Relaxed structures from a DFT study of Ta on Mo's site in free-standing monolayer MoS2 (2H) under 4% biaxial tension

They can include metastable forms and reference structures, such as a clean host or a free molecule. Learned potentials proposed many of the starting structures, and made any amorphous part.

A slab (Mo35S72Ta, charge -2, net moment 1 μB), relaxed in r2SCAN+rVV10:
108
Lattice="19.7951 0 0 -9.8976 17.1431 0 0 0 19" pbc="T T F"
S 0.001 1.938 7.972
S 3.305 1.908 7.986
S 6.599 1.903 7.987
S 9.898 1.903 7.985
S 13.197 1.903 7.986
S 16.492 1.907 7.986
S -1.651 4.774 7.984
S 1.653 4.774 7.985
S 4.948 4.763 7.988
S 8.249 4.762 7.986
S 11.548 4.762 7.985
S 14.849 4.764 7.987
S -3.298 7.624 7.985
S 0 7.622 7.987
S 3.299 7.624 7.985
S 6.597 7.62 7.987
S 9.898 7.619 7.986
S 13.199 7.62 7.986
S -4.943 10.473 7.984
S -1.647 10.477 7.985
S 1.648 10.477 7.985
S 4.944 10.473 7.984
S 8.246 10.477 7.987
S 11.55 10.477 7.987
S -6.589 13.324 7.983
S -3.296 13.331 7.985
S 0 13.33 7.984
S 3.297 13.331 7.984
S 6.59 13.324 7.983
S 9.898 13.327 7.985
S -8.219 16.173 7.972
S -4.936 16.186 7.983
S -1.645 16.188 7.983
S 1.645 16.188 7.982
S 4.938 16.186 7.982
S 8.22 16.174 7.971
Ta 0 0 9.5
Mo 3.326 0.004 9.5
Mo 16.471 0.003 9.499
Mo 1.667 2.877 9.501
Mo 4.95 2.857 9.501
Mo 8.249 2.857 9.5
Mo 11.548 2.856 9.499
Mo 14.847 2.857 9.499
Mo 18.13 2.877 9.5
Mo -3.297 5.724 9.501
Mo 0 5.721 9.502
Mo 3.298 5.723 9.502
Mo 6.599 5.714 9.501
Mo 9.898 5.714 9.5
Mo 13.198 5.715 9.5
Mo -4.946 8.572 9.5
Mo -1.649 8.575 9.501
Mo 1.65 8.575 9.501
Mo 4.946 8.573 9.501
Mo 8.248 8.572 9.501
Mo 11.548 8.571 9.5
Mo -6.589 11.425 9.5
Mo -3.296 11.427 9.5
Mo 0 11.428 9.5
Mo 3.297 11.427 9.5
Mo 6.589 11.425 9.5
Mo 9.898 11.428 9.5
Mo -4.943 14.282 9.5
Mo -1.646 14.284 9.499
Mo 1.647 14.284 9.498
Mo 4.944 14.283 9.499
Mo 8.24 14.261 9.499
Mo 11.556 14.26 9.5
Mo -3.292 17.137 9.5
Mo 0 17.14 9.499
Mo 3.292 17.136 9.498
S 0 1.937 11.029
S 3.305 1.907 11.016
S 6.6 1.902 11.014
S 9.899 1.902 11.013
S 13.197 1.902 11.012
S 16.492 1.907 11.013
S -1.652 4.773 11.018
S 1.652 4.774 11.018
S 4.948 4.763 11.015
S 8.249 4.762 11.015
S 11.548 4.762 11.014
S 14.848 4.763 11.013
S -3.299 7.624 11.017
S 0 7.623 11.016
S 3.299 7.624 11.017
S 6.597 7.62 11.015
S 9.898 7.619 11.015
S 13.199 7.62 11.014
S -4.943 10.473 11.016
S -1.647 10.478 11.016
S 1.648 10.478 11.016
S 4.944 10.474 11.016
S 8.246 10.477 11.013
S 11.55 10.477 11.013
S -6.589 13.324 11.017
S -3.296 13.332 11.015
S 0.001 13.331 11.015
S 3.297 13.332 11.014
S 6.59 13.325 11.016
S 9.898 13.327 11.015
S -8.219 16.173 11.027
S -4.937 16.186 11.017
S -1.644 16.187 11.016
S 1.645 16.187 11.015
S 4.937 16.186 11.016
S 8.22 16.173 11.027

A slab (Mo35S72Ta, charge +1), relaxed in rev-vdW-DF2:
108
Lattice="19.7809 0 0 -9.8905 17.1308 0 0 0 19" pbc="T T F"
S 0.001 1.947 7.971
S 3.301 1.906 7.985
S 6.596 1.904 7.977
S 9.889 1.904 7.97
S 13.183 1.903 7.97
S 16.48 1.906 7.978
S -1.652 4.782 7.975
S 1.654 4.781 7.979
S 4.946 4.762 7.979
S 8.241 4.76 7.975
S 11.537 4.76 7.971
S 14.834 4.764 7.971
S -3.297 7.623 7.968
S 0.001 7.626 7.97
S 3.298 7.622 7.973
S 6.593 7.613 7.976
S 9.889 7.614 7.974
S 13.186 7.615 7.971
S -4.939 10.465 7.97
S -1.646 10.47 7.967
S 1.646 10.47 7.968
S 4.938 10.463 7.972
S 8.239 10.465 7.977
S 11.54 10.466 7.976
S -6.577 13.309 7.978
S -3.287 13.318 7.97
S -0.001 13.32 7.966
S 3.286 13.317 7.968
S 6.577 13.307 7.977
S 9.891 13.318 7.983
S -8.204 16.158 7.972
S -4.924 16.173 7.978
S -1.642 16.175 7.969
S 1.64 16.175 7.967
S 4.923 16.171 7.973
S 8.206 16.156 7.97
Ta 0 0 9.502
Mo -1.66 2.885 9.499
Mo 1.659 2.885 9.503
Mo 4.947 2.856 9.503
Mo 8.244 2.855 9.5
Mo 11.536 2.855 9.495
Mo 14.834 2.857 9.495
Mo -3.301 5.726 9.496
Mo 0 5.729 9.499
Mo 3.3 5.725 9.503
Mo 6.594 5.712 9.502
Mo 9.89 5.71 9.499
Mo 13.186 5.712 9.496
Mo -4.943 8.567 9.497
Mo -1.648 8.573 9.496
Mo 1.647 8.573 9.499
Mo 4.942 8.567 9.501
Mo 8.24 8.563 9.502
Mo 11.54 8.564 9.499
Mo -6.583 11.41 9.5
Mo -3.29 11.417 9.497
Mo 0 11.421 9.495
Mo 3.29 11.418 9.497
Mo 6.582 11.409 9.501
Mo 9.89 11.419 9.502
Mo -8.222 14.252 9.503
Mo -4.93 14.267 9.5
Mo -1.643 14.271 9.496
Mo 1.642 14.271 9.494
Mo 4.929 14.267 9.497
Mo 8.221 14.252 9.501
Mo -6.563 17.125 9.503
Mo -3.282 17.127 9.5
Mo 0 17.128 9.495
Mo 3.282 17.127 9.494
Mo 6.563 17.125 9.497
S -0.003 1.948 11.032
S 3.302 1.906 11.023
S 6.6 1.902 11.026
S 9.892 1.902 11.023
S 13.183 1.902 11.019
S 16.477 1.907 11.016
S -1.656 4.783 11.021
S 1.652 4.783 11.025
S 4.947 4.763 11.027
S 8.244 4.758 11.027
S 11.539 4.758 11.023
S 14.834 4.763 11.02
S -3.297 7.623 11.024
S -0.001 7.628 11.026
S 3.295 7.624 11.029
S 6.593 7.614 11.028
S 9.891 7.612 11.026
S 13.188 7.613 11.024
S -4.936 10.463 11.025
S -1.645 10.471 11.024
S 1.644 10.472 11.025
S 4.935 10.465 11.028
S 8.238 10.465 11.026
S 11.542 10.464 11.025
S -6.575 13.307 11.024
S -3.284 13.317 11.025
S 0 13.321 11.024
S 3.284 13.318 11.024
S 6.574 13.308 11.022
S 9.89 13.318 11.021
S -8.205 16.157 11.034
S -4.921 16.171 11.024
S -1.639 16.174 11.025
S 1.64 16.174 11.022
S 4.921 16.172 11.019
S 8.202 16.158 11.031

A slab (Mo35S72Ta, net moment 1 μB), relaxed in rev-vdW-DF2:
108
Lattice="19.7809 0 0 -9.8905 17.1308 0 0 0 19" pbc="T T F"
S 0 1.947 7.967
S 3.301 1.907 7.98
S 6.597 1.902 7.974
S 9.89 1.903 7.971
S 13.184 1.903 7.972
S 16.48 1.906 7.978
S -1.653 4.78 7.974
S 1.653 4.78 7.975
S 4.946 4.762 7.975
S 8.242 4.759 7.973
S 11.538 4.759 7.972
S 14.835 4.763 7.973
S -3.297 7.622 7.971
S 0 7.625 7.971
S 3.296 7.621 7.971
S 6.593 7.614 7.973
S 9.89 7.613 7.972
S 13.188 7.614 7.972
S -4.938 10.465 7.97
S -1.646 10.47 7.969
S 1.645 10.47 7.969
S 4.937 10.464 7.969
S 8.239 10.466 7.974
S 11.542 10.466 7.974
S -6.578 13.31 7.974
S -3.288 13.318 7.97
S -0.001 13.32 7.968
S 3.287 13.318 7.969
S 6.578 13.309 7.973
S 9.891 13.319 7.978
S -8.206 16.158 7.967
S -4.926 16.173 7.974
S -1.643 16.175 7.969
S 1.64 16.174 7.968
S 4.924 16.172 7.971
S 8.205 16.158 7.966
Ta -0.001 0 9.5
Mo -1.661 2.884 9.5
Mo 1.66 2.884 9.501
Mo 4.948 2.857 9.501
Mo 8.244 2.855 9.499
Mo 11.537 2.855 9.498
Mo 14.833 2.857 9.498
Mo -3.299 5.725 9.5
Mo 0 5.727 9.501
Mo 3.299 5.724 9.501
Mo 6.594 5.712 9.5
Mo 9.89 5.71 9.499
Mo 13.187 5.712 9.499
Mo -4.943 8.567 9.5
Mo -1.648 8.572 9.5
Mo 1.647 8.572 9.5
Mo 4.942 8.567 9.5
Mo 8.241 8.564 9.5
Mo 11.54 8.564 9.5
Mo -6.583 11.412 9.5
Mo -3.291 11.417 9.499
Mo 0 11.42 9.498
Mo 3.29 11.418 9.498
Mo 6.582 11.411 9.499
Mo 9.89 11.418 9.5
Mo -8.224 14.251 9.5
Mo -4.932 14.268 9.5
Mo -1.643 14.272 9.498
Mo 1.642 14.271 9.497
Mo 4.931 14.268 9.497
Mo 8.224 14.251 9.499
Mo -6.564 17.127 9.501
Mo -3.284 17.126 9.5
Mo -0.001 17.127 9.498
Mo 3.283 17.125 9.497
Mo 6.563 17.126 9.499
S -0.001 1.946 11.034
S 3.302 1.906 11.023
S 6.598 1.902 11.026
S 9.891 1.902 11.026
S 13.183 1.901 11.023
S 16.478 1.906 11.02
S -1.654 4.78 11.026
S 1.653 4.78 11.027
S 4.946 4.763 11.027
S 8.243 4.759 11.027
S 11.539 4.758 11.026
S 14.834 4.762 11.025
S -3.297 7.622 11.029
S 0 7.626 11.029
S 3.296 7.623 11.029
S 6.593 7.615 11.027
S 9.89 7.613 11.027
S 13.188 7.614 11.027
S -4.938 10.465 11.029
S -1.646 10.471 11.029
S 1.645 10.471 11.028
S 4.937 10.465 11.028
S 8.238 10.466 11.025
S 11.542 10.466 11.025
S -6.577 13.309 11.026
S -3.287 13.318 11.028
S 0 13.321 11.027
S 3.286 13.319 11.026
S 6.577 13.309 11.024
S 9.89 13.318 11.022
S -8.206 16.158 11.034
S -4.925 16.172 11.026
S -1.641 16.174 11.028
S 1.641 16.174 11.026
S 4.923 16.172 11.024
S 8.204 16.158 11.034

A slab (Mo35S72Ta, charge -1), relaxed in rev-vdW-DF2:
108
Lattice="19.7809 0 0 -9.8905 17.1308 0 0 0 19" pbc="T T F"
S 0 1.941 7.959
S 3.3 1.906 7.975
S 6.595 1.901 7.973
S 9.891 1.902 7.971
S 13.186 1.901 7.972
S 16.481 1.905 7.974
S -1.652 4.774 7.971
S 1.651 4.774 7.97
S 4.943 4.761 7.973
S 8.241 4.758 7.973
S 11.54 4.759 7.972
S 14.838 4.761 7.973
S -3.295 7.62 7.97
S 0 7.62 7.971
S 3.295 7.62 7.971
S 6.592 7.615 7.973
S 9.89 7.615 7.973
S 13.189 7.615 7.972
S -4.939 10.467 7.97
S -1.646 10.47 7.97
S 1.646 10.47 7.97
S 4.939 10.467 7.969
S 8.239 10.469 7.973
S 11.542 10.469 7.974
S -6.582 13.314 7.97
S -3.292 13.32 7.971
S 0 13.321 7.969
S 3.292 13.321 7.97
S 6.583 13.314 7.97
S 9.891 13.32 7.974
S -8.21 16.161 7.959
S -4.931 16.174 7.97
S -1.644 16.175 7.969
S 1.644 16.174 7.969
S 4.932 16.174 7.969
S 8.21 16.16 7.959
Ta 0 0.001 9.5
Mo 3.324 0 9.5
Mo 16.457 -0.001 9.499
Mo -1.661 2.878 9.5
Mo 1.662 2.879 9.5
Mo 4.948 2.856 9.5
Mo 8.243 2.854 9.5
Mo 11.538 2.854 9.499
Mo 14.834 2.856 9.499
Mo -3.296 5.722 9.5
Mo 0 5.721 9.5
Mo 3.296 5.721 9.5
Mo 6.592 5.712 9.5
Mo 9.89 5.71 9.5
Mo 13.188 5.712 9.5
Mo -4.942 8.568 9.5
Mo -1.647 8.571 9.5
Mo 1.647 8.571 9.5
Mo 4.941 8.568 9.5
Mo 8.24 8.566 9.5
Mo 11.54 8.565 9.5
Mo -6.583 11.416 9.5
Mo -3.292 11.418 9.5
Mo 0 11.421 9.499
Mo 3.292 11.419 9.499
Mo 6.583 11.416 9.499
Mo 9.89 11.419 9.5
Mo -8.229 14.252 9.5
Mo -4.936 14.27 9.5
Mo -1.644 14.272 9.499
Mo 1.644 14.272 9.498
Mo 4.936 14.271 9.498
Mo 8.229 14.252 9.5
Mo -3.288 17.124 9.5
Mo 0 17.127 9.498
Mo 3.288 17.123 9.498
S 0 1.941 11.041
S 3.3 1.905 11.025
S 6.596 1.901 11.026
S 9.891 1.901 11.026
S 13.186 1.9 11.025
S 16.481 1.905 11.024
S -1.652 4.773 11.03
S 1.651 4.773 11.03
S 4.944 4.761 11.027
S 8.242 4.758 11.027
S 11.54 4.758 11.026
S 14.837 4.761 11.026
S -3.295 7.62 11.03
S 0 7.621 11.029
S 3.295 7.62 11.029
S 6.592 7.615 11.027
S 9.89 7.614 11.027
S 13.189 7.615 11.027
S -4.939 10.467 11.03
S -1.646 10.47 11.029
S 1.646 10.471 11.029
S 4.939 10.467 11.029
S 8.238 10.469 11.026
S 11.542 10.469 11.026
S -6.582 13.313 11.03
S -3.291 13.321 11.028
S 0 13.321 11.028
S 3.291 13.321 11.027
S 6.582 13.314 11.029
S 9.891 13.32 11.026
S -8.21 16.161 11.041
S -4.931 16.175 11.03
S -1.644 16.174 11.028
S 1.644 16.174 11.028
S 4.931 16.174 11.029
S 8.21 16.16 11.041
